Relaxed structures from a DFT study of CH3C(O)CHCCH2 adsorbed on Si-terminated IrSi(011) (axes b < a < c)

They can include metastable forms and reference structures, such as a clean host or a free molecule. Learned potentials proposed many of the starting structures, and made any amorphous part.

A slab (C5H6Ir48OSi48), relaxed in rev-vdW-DF2 with the first 48 atoms held:
108
Lattice="13.176 0 0 -5.5698 11.9409 0 0 0 25" pbc="T T F"
Si 6.923 2.416 6
Si -0.296 2.818 6
Si 2.237 5.401 6
Si 8.194 5.803 6
Si -2.449 8.386 6
Si 3.507 8.788 6
Si 6.04 11.371 6
Si -1.179 11.774 6
Ir 0.398 0.6 6.788
Ir 4.62 2.107 6.788
Ir 8.888 3.585 6.788
Ir -0.066 5.092 6.788
Ir 4.201 6.571 6.788
Ir 8.423 8.078 6.788
Ir -0.485 9.556 6.788
Ir 3.737 11.063 6.788
Ir 6.696 0.194 7.05
Ir 10.963 1.672 7.05
Ir 2.009 3.179 7.05
Ir 6.277 4.657 7.05
Ir -2.677 6.164 7.05
Ir 1.59 7.643 7.05
Ir 5.812 9.15 7.05
Ir -3.096 10.628 7.05
Si 2.703 0.961 7.837
Si 8.66 1.364 7.837
Si 11.193 3.947 7.837
Si 3.973 4.349 7.837
Si 6.506 6.932 7.837
Si -0.713 7.334 7.837
Si 1.82 9.917 7.837
Si 7.777 10.319 7.837
Si 12.434 0.724 8.916
Si 5.215 1.126 8.916
Si 7.747 3.709 8.916
Si 0.528 4.111 8.916
Si 3.061 6.694 8.916
Si 9.018 7.096 8.916
Si -1.625 9.68 8.916
Si 4.331 10.082 8.916
Ir 10.131 0.415 9.704
Ir 1.222 1.894 9.704
Ir 5.444 3.401 9.704
Ir 9.712 4.879 9.704
Ir 0.758 6.386 9.704
Ir 5.025 7.864 9.704
Ir -3.929 9.371 9.704
Ir 0.339 10.849 9.704
Ir 7.523 1.499 9.905
Ir -1.375 2.986 9.922
Ir 2.834 4.483 9.908
Ir 7.117 5.963 9.91
Ir -1.864 7.456 9.941
Ir 2.433 8.943 9.884
Ir 6.639 10.459 9.911
Ir -2.258 11.929 9.913
Si 3.516 2.266 10.726
Si 9.505 2.647 10.734
Si 4.819 5.63 10.724
Si 7.304 8.243 10.736
Si 0.141 8.619 10.683
Si 2.623 11.22 10.725
Si -4.558 11.611 10.74
Si -1.161 5.257 10.78
Si 0.085 2.147 11.891
Si 6.135 2.457 11.877
Si 8.601 5.123 11.883
Si 1.435 5.457 11.875
Si 3.913 8.079 11.857
Si -3.279 8.449 11.851
Si -0.773 11.018 11.921
Si 5.236 11.433 11.886
Ir 6.827 0.23 12.537
Ir 1.596 7.79 12.462
Ir 10.965 1.816 12.59
Ir 2.149 3.252 12.564
Ir 6.286 4.801 12.562
Ir 5.937 9.226 12.585
Ir -3.105 10.787 12.574
Ir -2.599 6.265 12.698
Ir -1.031 8.772 12.692
Ir 4.185 1.309 12.778
Ir 8.369 2.855 12.791
Ir 3.681 5.833 12.779
Ir 7.96 7.311 12.801
Ir 3.277 10.246 12.765
Ir 7.472 11.828 12.796
Ir -0.48 4.372 12.851
Si 9.055 0.588 13.404
Si 1.851 1.042 13.403
Si 4.409 3.592 13.4
Si 10.365 3.994 13.365
Si 5.64 7.001 13.411
Si 8.19 9.594 13.409
Si 0.985 9.881 13.557
Si -0.111 6.644 13.652
C -2.516 6.749 14.816
C -1.257 7.533 14.849
H -3.403 7.319 15.138
O 0.802 9.909 15.25
H -2.458 5.814 15.39
C -1.232 8.675 15.72
C -0.313 9.678 15.957
H -2.118 8.754 16.36
H -0.622 11.684 16.593
C -0.509 10.681 17.044
H -1.387 10.46 17.661
H 0.386 10.723 17.684

A slab (C5H6Ir48OSi48), relaxed in rev-vdW-DF2 with the first 48 atoms held:
108
Lattice="13.176 0 0 -5.5698 11.9409 0 0 0 25" pbc="T T F"
Si 6.923 2.416 6
Si -0.296 2.818 6
Si 2.237 5.401 6
Si 8.194 5.803 6
Si -2.449 8.386 6
Si 3.507 8.788 6
Si 6.04 11.371 6
Si -1.179 11.774 6
Ir 0.398 0.6 6.788
Ir 4.62 2.107 6.788
Ir 8.888 3.585 6.788
Ir -0.066 5.092 6.788
Ir 4.201 6.571 6.788
Ir 8.423 8.078 6.788
Ir -0.485 9.556 6.788
Ir 3.737 11.063 6.788
Ir 6.696 0.194 7.05
Ir 10.963 1.672 7.05
Ir 2.009 3.179 7.05
Ir 6.277 4.657 7.05
Ir -2.677 6.164 7.05
Ir 1.59 7.643 7.05
Ir 5.812 9.15 7.05
Ir -3.096 10.628 7.05
Si 2.703 0.961 7.837
Si 8.66 1.364 7.837
Si 11.193 3.947 7.837
Si 3.973 4.349 7.837
Si 6.506 6.932 7.837
Si -0.713 7.334 7.837
Si 1.82 9.917 7.837
Si 7.777 10.319 7.837
Si 12.434 0.724 8.916
Si 5.215 1.126 8.916
Si 7.747 3.709 8.916
Si 0.528 4.111 8.916
Si 3.061 6.694 8.916
Si 9.018 7.096 8.916
Si -1.625 9.68 8.916
Si 4.331 10.082 8.916
Ir 10.131 0.415 9.704
Ir 1.222 1.894 9.704
Ir 5.444 3.401 9.704
Ir 9.712 4.879 9.704
Ir 0.758 6.386 9.704
Ir 5.025 7.864 9.704
Ir -3.929 9.371 9.704
Ir 0.339 10.849 9.704
Ir 7.522 1.505 9.908
Ir 2.83 4.481 9.88
Ir 7.104 5.949 9.909
Ir -1.859 7.479 9.913
Ir 2.422 8.938 9.924
Ir -2.258 11.92 9.9
Ir -1.372 2.988 9.976
Ir 6.668 10.489 9.978
Si 3.535 2.255 10.708
Si 9.48 2.664 10.746
Si -1.191 5.29 10.697
Si 4.808 5.62 10.725
Si 7.318 8.225 10.717
Si 0.123 8.618 10.714
Si 2.612 11.224 10.696
Si -4.507 11.593 10.722
Si 0.093 2.004 11.819
Si 5.145 11.327 11.837
Si 6.09 2.435 11.89
Si 8.561 5.034 11.881
Si 1.384 5.385 11.854
Si 3.845 8.016 11.877
Si -3.294 8.398 11.876
Si -0.867 11.03 11.874
Ir 6.767 0.205 12.51
Ir 2.145 3.186 12.452
Ir 5.895 9.127 12.54
Ir 10.938 1.648 12.573
Ir 6.251 4.759 12.564
Ir -2.571 6.141 12.56
Ir 1.524 7.716 12.561
Ir -3.178 10.767 12.59
Ir -0.56 4.145 12.709
Ir -1.068 8.793 12.746
Ir 3.22 10.203 12.745
Ir 4.13 1.267 12.782
Ir 8.36 2.811 12.816
Ir 3.63 5.781 12.77
Ir 7.956 7.231 12.763
Ir 7.343 11.727 12.778
Si -0.373 6.539 13.337
Si 8.971 0.548 13.363
Si 4.35 3.546 13.403
Si 5.607 6.938 13.407
Si 8.159 9.509 13.405
Si 0.896 9.934 13.389
Si 1.817 1.008 13.527
Si 10.257 4.012 13.656
C 11.666 1.746 14.625
C -0.334 0.77 14.739
C -1.474 3.227 14.655
C -0.344 4.046 14.939
O 0.966 1.329 14.962
H 10.848 1.372 15.255
H 0.596 3.588 15.251
H -0.547 5.026 15.392
H 6.061 11.112 15.605
C 6.997 11.654 15.802
H 7.826 10.936 15.858
H 12.488 0.219 16.782

A slab (C5H6Ir48OSi48), relaxed in rev-vdW-DF2 with the first 48 atoms held:
108
Lattice="13.176 0 0 -5.5698 11.9409 0 0 0 25" pbc="T T F"
Si 6.923 2.416 6
Si -0.296 2.818 6
Si 2.237 5.401 6
Si 8.194 5.803 6
Si -2.449 8.386 6
Si 3.507 8.788 6
Si 6.04 11.371 6
Si -1.179 11.774 6
Ir 0.398 0.6 6.788
Ir 4.62 2.107 6.788
Ir 8.888 3.585 6.788
Ir -0.066 5.092 6.788
Ir 4.201 6.571 6.788
Ir 8.423 8.078 6.788
Ir -0.485 9.556 6.788
Ir 3.737 11.063 6.788
Ir 6.696 0.194 7.05
Ir 10.963 1.672 7.05
Ir 2.009 3.179 7.05
Ir 6.277 4.657 7.05
Ir -2.677 6.164 7.05
Ir 1.59 7.643 7.05
Ir 5.812 9.15 7.05
Ir -3.096 10.628 7.05
Si 2.703 0.961 7.837
Si 8.66 1.364 7.837
Si 11.193 3.947 7.837
Si 3.973 4.349 7.837
Si 6.506 6.932 7.837
Si -0.713 7.334 7.837
Si 1.82 9.917 7.837
Si 7.777 10.319 7.837
Si 12.434 0.724 8.916
Si 5.215 1.126 8.916
Si 7.747 3.709 8.916
Si 0.528 4.111 8.916
Si 3.061 6.694 8.916
Si 9.018 7.096 8.916
Si -1.625 9.68 8.916
Si 4.331 10.082 8.916
Ir 10.131 0.415 9.704
Ir 1.222 1.894 9.704
Ir 5.444 3.401 9.704
Ir 9.712 4.879 9.704
Ir 0.758 6.386 9.704
Ir 5.025 7.864 9.704
Ir -3.929 9.371 9.704
Ir 0.339 10.849 9.704
Ir 7.521 1.498 9.914
Ir -1.375 2.97 9.914
Ir 2.839 4.489 9.914
Ir 7.117 5.973 9.921
Ir -1.844 7.482 9.914
Ir 2.435 8.949 9.917
Ir 6.636 10.456 9.917
Ir -2.257 11.932 9.891
Si 3.505 2.269 10.74
Si 9.527 2.637 10.729
Si -1.164 5.252 10.713
Si 4.814 5.638 10.74
Si 7.332 8.233 10.745
Si 0.145 8.621 10.726
Si -4.558 11.613 10.722
Si 2.632 11.227 10.752
Si 8.588 5.073 11.839
Si 0.076 2.133 11.907
Si 6.114 2.462 11.875
Si 1.422 5.456 11.891
Si 3.931 8.095 11.9
Si -3.308 8.511 11.88
Si -0.761 11.104 11.874
Si 5.26 11.428 11.897
Ir -2.598 6.317 12.518
Ir -3.072 10.825 12.514
Ir 6.852 0.259 12.616
Ir 10.951 1.844 12.61
Ir 2.13 3.258 12.576
Ir 6.276 4.81 12.556
Ir 1.597 7.798 12.58
Ir 6.048 9.163 12.571
Ir 8.345 2.846 12.717
Ir 4.181 1.338 12.805
Ir -0.591 4.322 12.792
Ir 3.678 5.855 12.803
Ir -1.029 8.844 12.758
Ir 3.332 10.274 12.797
Ir 7.483 11.788 12.776
Ir 8.049 7.238 13.015
Si 9.1 0.629 13.425
Si 1.839 1.03 13.414
Si 4.392 3.615 13.408
Si -0.306 6.593 13.366
Si 0.963 9.982 13.4
Si 5.685 6.981 13.455
Si 10.252 4.078 13.598
Si 8.243 9.607 13.602
C 9.527 6.558 14.421
C 9.538 5.138 15.048
O 8.686 9.53 15.23
H 8.531 4.8 15.341
C -3.091 7.539 15.349
C -3.453 8.806 15.721
H 10.171 5.125 15.95
H -2.275 7.14 15.967
H -2.291 10.474 16.345
C -2.724 9.56 16.786
H -1.922 8.963 17.236
H -3.425 9.882 17.571

A slab (C5H6Ir48OSi48), relaxed in rev-vdW-DF2 with the first 48 atoms held:
108
Lattice="13.176 0 0 -5.5698 11.9409 0 0 0 25" pbc="T T F"
Si 6.923 2.416 6
Si -0.296 2.818 6
Si 2.237 5.401 6
Si 8.194 5.803 6
Si -2.449 8.386 6
Si 3.507 8.788 6
Si 6.04 11.371 6
Si -1.179 11.774 6
Ir 0.398 0.6 6.788
Ir 4.62 2.107 6.788
Ir 8.888 3.585 6.788
Ir -0.066 5.092 6.788
Ir 4.201 6.571 6.788
Ir 8.423 8.078 6.788
Ir -0.485 9.556 6.788
Ir 3.737 11.063 6.788
Ir 6.696 0.194 7.05
Ir 10.963 1.672 7.05
Ir 2.009 3.179 7.05
Ir 6.277 4.657 7.05
Ir -2.677 6.164 7.05
Ir 1.59 7.643 7.05
Ir 5.812 9.15 7.05
Ir -3.096 10.628 7.05
Si 2.703 0.961 7.837
Si 8.66 1.364 7.837
Si 11.193 3.947 7.837
Si 3.973 4.349 7.837
Si 6.506 6.932 7.837
Si -0.713 7.334 7.837
Si 1.82 9.917 7.837
Si 7.777 10.319 7.837
Si 12.434 0.724 8.916
Si 5.215 1.126 8.916
Si 7.747 3.709 8.916
Si 0.528 4.111 8.916
Si 3.061 6.694 8.916
Si 9.018 7.096 8.916
Si -1.625 9.68 8.916
Si 4.331 10.082 8.916
Ir 10.131 0.415 9.704
Ir 1.222 1.894 9.704
Ir 5.444 3.401 9.704
Ir 9.712 4.879 9.704
Ir 0.758 6.386 9.704
Ir 5.025 7.864 9.704
Ir -3.929 9.371 9.704
Ir 0.339 10.849 9.704
Ir 7.521 1.491 9.915
Ir -1.377 2.973 9.906
Ir 2.839 4.487 9.916
Ir -1.85 7.473 9.911
Ir 2.423 8.941 9.911
Ir 6.633 10.472 9.949
Ir -2.25 11.932 9.895
Ir 7.137 5.993 9.971
Si 3.509 2.27 10.737
Si 9.504 2.642 10.726
Si -1.172 5.253 10.73
Si 4.82 5.628 10.729
Si 7.304 8.288 10.703
Si 0.132 8.612 10.733
Si -4.532 11.61 10.698
Si 2.647 11.195 10.756
Si 0.106 2.123 11.88
Si 6.12 2.425 11.875
Si 8.575 5.055 11.877
Si 1.419 5.442 11.873
Si 3.864 8.09 11.853
Si -3.294 8.421 11.897
Si -0.771 11.046 11.873
Si 5.19 11.435 11.876
Ir 6.882 0.213 12.545
Ir -3.09 10.771 12.513
Ir 10.971 1.817 12.559
Ir 2.155 3.231 12.594
Ir 6.253 4.732 12.562
Ir -2.553 6.219 12.556
Ir 1.584 7.779 12.573
Ir 5.894 9.243 12.608
Ir 7.88 7.205 12.741
Ir 7.46 11.78 12.714
Ir 4.184 1.276 12.768
Ir 8.363 2.829 12.79
Ir -0.511 4.298 12.793
Ir 3.657 5.826 12.763
Ir -1.029 8.804 12.783
Ir 3.308 10.279 13.125
Si 1.831 0.992 13.387
Si 4.398 3.557 13.421
Si 10.335 4.006 13.411
Si -0.3 6.577 13.417
Si 0.948 9.953 13.433
Si 9.098 0.648 13.461
Si 5.632 6.861 13.499
Si 8.233 9.607 13.482
C 5.464 8.794 14.505
C 7.732 7.73 14.891
C 4.146 9.318 14.872
O 8.327 9.029 15.056
C 6.232 7.839 15.214
H 3.474 8.536 15.266
H 9.512 6.67 15.48
H 8.005 5.715 15.618
H 4.26 10.111 15.63
C 8.447 6.714 15.745
H 5.916 7.537 16.223
H 8.363 7.015 16.806

A slab (C5H6Ir48OSi48), relaxed in rev-vdW-DF2 with the first 48 atoms held:
108
Lattice="13.176 0 0 -5.5698 11.9409 0 0 0 25" pbc="T T F"
Si 6.923 2.416 6
Si -0.296 2.818 6
Si 2.237 5.401 6
Si 8.194 5.803 6
Si -2.449 8.386 6
Si 3.507 8.788 6
Si 6.04 11.371 6
Si -1.179 11.774 6
Ir 0.398 0.6 6.788
Ir 4.62 2.107 6.788
Ir 8.888 3.585 6.788
Ir -0.066 5.092 6.788
Ir 4.201 6.571 6.788
Ir 8.423 8.078 6.788
Ir -0.485 9.556 6.788
Ir 3.737 11.063 6.788
Ir 6.696 0.194 7.05
Ir 10.963 1.672 7.05
Ir 2.009 3.179 7.05
Ir 6.277 4.657 7.05
Ir -2.677 6.164 7.05
Ir 1.59 7.643 7.05
Ir 5.812 9.15 7.05
Ir -3.096 10.628 7.05
Si 2.703 0.961 7.837
Si 8.66 1.364 7.837
Si 11.193 3.947 7.837
Si 3.973 4.349 7.837
Si 6.506 6.932 7.837
Si -0.713 7.334 7.837
Si 1.82 9.917 7.837
Si 7.777 10.319 7.837
Si 12.434 0.724 8.916
Si 5.215 1.126 8.916
Si 7.747 3.709 8.916
Si 0.528 4.111 8.916
Si 3.061 6.694 8.916
Si 9.018 7.096 8.916
Si -1.625 9.68 8.916
Si 4.331 10.082 8.916
Ir 10.131 0.415 9.704
Ir 1.222 1.894 9.704
Ir 5.444 3.401 9.704
Ir 9.712 4.879 9.704
Ir 0.758 6.386 9.704
Ir 5.025 7.864 9.704
Ir -3.929 9.371 9.704
Ir 0.339 10.849 9.704
Ir 7.522 1.496 9.909
Ir 2.83 4.484 9.904
Ir 7.112 5.951 9.898
Ir -1.854 7.484 9.942
Ir 2.432 8.945 9.895
Ir 6.637 10.447 9.914
Ir -2.26 11.925 9.905
Ir -1.356 3.001 9.955
Si 3.515 2.262 10.727
Si 9.496 2.652 10.718
Si -1.196 5.296 10.709
Si 4.815 5.631 10.717
Si 7.313 8.225 10.735
Si 0.15 8.623 10.706
Si 2.624 11.22 10.744
Si -4.551 11.591 10.721
Si 0.088 2.043 11.858
Si 6.109 2.444 11.873
Si 8.61 5.059 11.9
Si 1.392 5.43 11.898
Si 3.902 8.069 11.872
Si -3.268 8.429 11.86
Si -0.782 11.069 11.883
Si 5.228 11.368 11.88
Ir 10.931 1.753 12.5
Ir 2.137 3.217 12.542
Ir 6.276 4.79 12.543
Ir 1.59 7.777 12.514
Ir 6.836 0.24 12.587
Ir -2.573 6.236 12.61
Ir 5.945 9.183 12.6
Ir -3.09 10.76 12.563
Ir -0.585 4.186 12.709
Ir -1.017 8.796 12.731
Ir 4.177 1.308 12.792
Ir 8.344 2.824 12.763
Ir 3.656 5.813 12.763
Ir 7.973 7.273 12.783
Ir 3.287 10.241 12.792
Ir 7.476 11.778 12.778
Si 9.086 0.583 13.423
Si 1.848 1.004 13.401
Si 4.391 3.592 13.394
Si 5.63 6.965 13.408
Si 8.195 9.562 13.39
Si 0.948 9.946 13.405
Si -0.27 6.596 13.488
Si 10.325 3.869 13.559
C -2.808 6.064 14.688
C -0.716 4.694 14.863
O -0.11 5.975 15.042
C 10.928 4.756 15.141
H 9.387 7.894 15.227
H 1.069 3.623 15.432
H -0.437 2.654 15.521
C 9.765 6.918 15.532
C 0 3.65 15.682
H 10.674 4.469 16.175
H 9.68 6.666 16.595
H -0.106 3.918 16.749
